Relaxed surfaces of Bi10Mo3O24 (C2)

Miller indices refer to the conventional cell with roughly a = 23.7 Å, b = 5.6 Å, c = 8.7 Å, beta = 95.6°. A slab's termination, or an adsorbate's site, needn't be the most stable one. Unless it was free, the lattice is the bulk crystal's, which may come from another functional.

A (100) slab with NH3 added as an adsorbate (Bi20H3Mo6NO48), relaxed in r2SCAN with the first 22 atoms held:
78
Lattice="5.6584 8.7294 0 -5.6584 8.7294 0 0 0 26.0117" pbc="T T F"
O -3.653 6.979 6.119
O 2 6.968 6.118
Bi -5.542 8.82 6.504
Bi 0.114 8.817 6.506
O -4.201 10.32 7.024
O 1.454 10.32 7.026
O -2.034 4.771 7.053
O -2.05 13.49 7.063
O -1.249 10.166 7.375
O 4.408 10.169 7.369
Mo -3.035 6.122 7.515
Mo 2.613 6.117 7.519
Bi -0.063 3.156 7.967
Bi -0.063 11.883 7.967
O -4.953 8.246 8.428
O 0.713 8.241 8.427
O -1.984 7.244 8.474
O 3.668 7.238 8.476
O 1.318 14.192 8.546
O 1.305 5.461 8.55
Bi -3.05 9.605 8.888
Bi 2.608 9.605 8.887
O 1.395 2.618 9.632
O 1.391 11.348 9.627
O -1.334 2.96 9.721
O -1.326 11.679 9.733
Bi -0.085 7.223 10.087
Bi -0.093 15.936 10.072
Bi -2.961 12.716 10.681
Bi 2.702 12.723 10.664
O 4.256 8.748 10.872
O -1.4 8.766 10.866
O -4.288 8.443 11.021
O 1.386 8.462 11.02
Bi -0.428 10.456 11.717
Bi -0.444 1.701 11.751
O -2.435 11.279 12.078
O 3.212 11.282 12.057
O -1.42 5.632 12.225
O -1.391 14.345 12.254
O 0.929 4.302 12.598
Bi -2.966 8.03 12.716
Bi 2.731 8.013 12.718
O 0.918 12.963 12.655
Mo -0.211 5.32 13.467
Mo -0.191 14.028 13.501
O 4.291 9.543 13.626
O -1.295 9.568 13.657
O 0.743 15.509 13.746
O 0.71 6.791 13.786
O -4.08 9.432 13.863
O 1.564 9.403 13.872
Bi -2.895 11.144 14.542
Bi 2.779 11.146 14.504
O -1.923 6.671 14.717
O 3.727 6.723 14.746
O -0.8 4.18 14.794
O -0.875 12.945 14.839
Bi -0.03 8.981 15.364
Bi -0.044 0.233 15.486
O 1.615 13.505 15.709
O 1.704 4.741 15.824
O 1.137 10.717 16.038
O 1.149 1.964 16.109
Mo -2.913 6.131 16.12
Mo 2.792 6.149 16.174
O -1.496 10.614 16.185
O 4.16 10.639 16.163
Bi -0.143 3.497 16.749
O -3.814 7.501 16.707
Bi -0.156 12.203 16.749
O 1.861 7.489 16.76
O -1.834 5.541 17.353
O -1.721 14.389 17.404
H 4.818 7.453 18.124
N 5.066 8.437 18.051
H 4.297 8.987 18.413
H -5.418 8.593 18.607
